Relaxed surfaces of SnS2 (P-3m1)

Miller indices refer to the conventional cell with roughly a = 3.7 Å, c = 6.2 Å. A slab's termination, or an adsorbate's site, needn't be the most stable one. Unless it was free, the lattice is the bulk crystal's, which may come from another functional.

A (0001) slab (6 S and 3 Sn atoms), relaxed in r2SCAN+rVV10:
9
Lattice="3.6286 0 0 -1.8143 3.1425 0 0 0 28.6339" pbc="T T F"
S 1.814 1.047 6.825
Sn 0 0 8.3
S 0 2.095 9.775
S 1.814 1.047 12.843
Sn 0 0 14.317
S 0 2.095 15.791
S 1.814 1.047 18.859
Sn 0 0 20.334
S 0 2.095 21.808

A (0001) slab (8 S and 4 Sn atoms), relaxed in r2SCAN+rVV10 with the first 4 atoms held:
12
Lattice="3.6286 0 0 -1.8143 3.1425 0 0 0 34.3627" pbc="T T F"
Sn 0 0 14.317
S 0 2.095 15.765
S 1.814 1.047 18.598
Sn 0 0 20.046
S 1.814 1.047 6.827
Sn 0 0 8.302
S 0 2.095 9.776
S 1.814 1.047 12.84
S 0 2.095 21.523
S 1.814 1.047 24.586
Sn 0 0 26.061
S 0 2.095 27.535
